Relaxed point defects in Si3N4 (Fd-3m)

Each is one defect in a periodic cell, named by the atoms that it adds and removes. Nearby atoms may have rearranged, and its site needn't be the most stable one. Unless it was free, the lattice is the bulk crystal's, which may come from another functional.

One interstitial H atom (HN16Si12, net moment 0.9 μB), relaxed in r2SCAN with the lattice free:
29
Lattice="3.8757 -3.8757 0.0063 3.8819 3.8819 0 0.0063 -0.0063 7.7578" pbc="T T T"
N 5.735 0.032 0.035
N 3.912 1.855 0.026
Si 0.943 0.942 0.946
H 3.853 -1.962 1.909
Si 5.795 -0.028 1.918
N 3.912 0.052 1.858
Si 3.857 1.91 1.915
N 5.715 1.855 1.858
N 2 1.965 1.973
N 3.803 3.768 1.973
Si 2.89 -1.005 2.885
N 5.855 -0.088 3.801
N 3.803 1.965 3.804
N 3.915 -2.029 3.944
N 1.861 0.025 3.914
Si 1.927 1.904 3.862
Si 3.863 3.84 3.862
Si 4.828 0.939 4.828
N 0.038 0.019 5.736
N 1.866 1.847 5.737
Si 3.858 -1.972 5.796
Si 1.92 -0.034 5.794
N 1.973 -1.915 5.851
N 3.801 -0.088 5.851
Si 2.893 2.875 6.76
N 3.8 -1.915 7.65
N 1.979 -0.093 7.674
Si 3.858 -0.026 7.726
Si 5.794 1.909 7.726
